Relaxed surfaces of Ag2Au3Zn3 (Immm)

Miller indices refer to the conventional cell with roughly a = 3.6 Å, b = 4.1 Å, c = 16.7 Å. A slab's termination, or an adsorbate's site, needn't be the most stable one. Unless it was free, the lattice is the bulk crystal's, which may come from another functional.

A (114) slab (10 Ag, 15 Au and 15 Zn atoms), relaxed in PBEsol:
40
Lattice="5.5291 0 0 2.2093 9.9047 0 0 0 23.6321" pbc="T T F"
Ag 2.901 1.732 7.147
Ag 5.662 1.839 7.166
Zn 1.405 4.249 7.185
Zn 5.363 6.708 7.16
Au 6.579 9.082 7.225
Zn 3.85 9.163 7.204
Au 4.172 4.317 7.281
Au 2.549 6.67 7.267
Ag 0.477 0.26 9.435
Ag 3.234 0.373 9.545
Zn 4.513 2.779 9.468
Au 1.73 2.864 9.548
Zn 2.974 5.263 9.535
Au 4.215 7.659 9.529
Zn 6.986 7.736 9.548
Au 5.728 5.273 9.614
Zn 2.071 1.314 11.764
Au 4.823 1.383 11.797
Au 3.32 3.794 11.816
Zn 6.084 3.794 11.816
Au 1.817 6.205 11.835
Ag 5.81 8.678 11.783
Ag 3.039 8.814 11.849
Zn 4.569 6.274 11.868
Au 0.912 2.315 14.019
Zn 3.666 2.325 14.097
Au 4.909 4.724 14.084
Ag 3.405 7.215 14.087
Au 4.634 9.834 14.103
Zn 7.392 9.757 14.084
Zn 2.126 4.809 14.164
Ag 6.163 7.328 14.197
Au 4.091 0.918 16.365
Au 2.468 3.271 16.351
Zn 5.235 3.339 16.447
Zn 4.999 8.33 16.429
Au 2.27 8.411 16.407
Zn 1.276 0.88 16.472
Ag 6.507 5.749 16.466
Ag 3.738 5.856 16.485

A (112) slab (8 Ag, 12 Au and 12 Zn atoms), relaxed in PBEsol with the first 12 atoms held:
32
Lattice="5.5291 0 0 -0.2776 8.6837 0 0 0 24.1888" pbc="T T F"
Ag 0.555 2.116 10.45
Ag 3.32 2.212 10.483
Au 1.799 8.388 11.095
Zn 4.563 8.475 11.124
Zn 0.555 6.07 11.771
Au 3.32 6.07 11.771
Zn 2.076 3.665 12.418
Au 4.841 3.752 12.447
Ag 3.597 1.244 13.059
Ag 0.833 1.341 13.092
Au 4.841 7.517 13.704
Zn 2.076 7.603 13.733
Zn 1.444 5.162 7.376
Au 4.176 5.263 7.475
Ag 2.904 2.833 7.765
Ag 0.155 2.897 7.793
Au 4.432 0.515 8.518
Zn 1.685 0.609 8.453
Au 0.248 6.966 9.049
Zn 2.938 6.978 8.999
Zn 4.612 4.513 9.904
Au 1.796 4.609 9.929
Au 0.903 5.2 14.238
Zn 3.594 5.201 14.286
Zn 5.25 2.705 15.196
Au 2.45 2.846 15.156
Ag 1.176 0.401 15.729
Ag 3.943 0.481 15.778
Au 2.4 6.745 16.279
Zn 5.185 6.878 16.404
Au 4.143 4.53 16.712
Zn 1.229 4.485 16.82

A (110) slab (8 Ag, 12 Au and 12 Zn atoms), relaxed in PBEsol:
32
Lattice="5.5291 0 0 -2.7645 8.2366 0 0 0 25.4022" pbc="T T F"
Zn -1.543 6.252 7.521
Au 1.12 6.326 7.514
Zn 2.656 0.139 8.491
Ag -0.102 4.077 8.512
Ag 2.681 4.202 8.517
Au 5.415 0.078 8.633
Zn 4.163 2.108 9.747
Au 1.446 2.042 9.783
Zn 1.513 6.167 10.081
Au -1.306 6.243 10.192
Au 3.021 0.022 11.326
Zn 0.251 0.077 11.32
Ag 2.981 3.999 11.314
Ag 0.232 4.149 11.323
Zn 1.713 2.05 12.567
Au 4.505 1.991 12.657
Au 1.857 6.246 12.745
Zn -0.88 6.187 12.835
Ag 0.6 4.088 14.079
Ag 3.381 4.238 14.089
Au -2.188 8.214 14.076
Zn 0.582 8.16 14.082
Au 2.139 1.994 15.211
Zn -0.68 2.069 15.321
Au -0.614 6.194 15.619
Zn 2.199 6.129 15.655
Au 0.947 8.159 16.769
Ag 3.681 4.034 16.885
Ag 0.935 4.16 16.89
Zn -1.823 8.097 16.911
Au -0.287 1.911 17.889
Zn 2.376 1.985 17.881
